Relaxed surfaces of MgAgSb (F-43m)

Miller indices refer to the conventional cell with roughly a = 6.7 Å. A slab's termination, or an adsorbate's site, needn't be the most stable one. Unless it was free, the lattice is the bulk crystal's, which may come from another functional.

A (100) slab with H added as an adsorbate (6 Ag, 1 H, 6 Mg and 6 Sb atoms), relaxed in RPBE with the first 11 atoms held:
19
Lattice="6.6445 0 0 0 6.6445 0 0 0 24.3667" pbc="T T F"
Ag 1.661 4.983 6.622
Sb 3.469 0.123 7.519
Sb 6.498 3.2 7.519
Mg 6.398 0.23 7.768
Mg 3.569 3.092 7.768
Ag 1.661 1.661 9.269
Ag 4.983 4.983 9.327
Sb 0.025 0 10.933
Mg 3.298 0 10.933
Mg 0.024 3.322 10.933
Sb 3.298 3.322 10.933
Ag 4.93 1.732 12.564
Ag 1.737 4.929 12.63
Mg 0.246 0.269 14.015
Sb 6.605 3.395 14.19
Sb 3.407 6.641 14.194
Mg 3.974 3.999 15.008
Ag 2.006 2.025 15.497
H 3.112 3.139 16.415

A (100) slab (6 Ag, 6 Mg and 6 Sb atoms), relaxed in RPBE with the first 11 atoms held:
18
Lattice="6.6445 0 0 0 6.6445 0 0 0 24.3667" pbc="T T F"
Ag 1.661 4.983 6.622
Sb 3.469 0.123 7.519
Sb 6.498 3.2 7.519
Mg 6.398 0.23 7.768
Mg 3.569 3.092 7.768
Ag 1.661 1.661 9.269
Ag 4.983 4.983 9.327
Sb 0.025 0 10.933
Mg 3.298 0 10.933
Mg 0.024 3.322 10.933
Sb 3.298 3.322 10.933
Ag 4.983 1.661 12.547
Ag 1.662 4.983 12.59
Mg 3.57 3.557 14.11
Mg 6.395 6.408 14.107
Sb 6.507 3.453 14.343
Sb 3.458 6.513 14.343
Ag 1.659 1.66 15.251
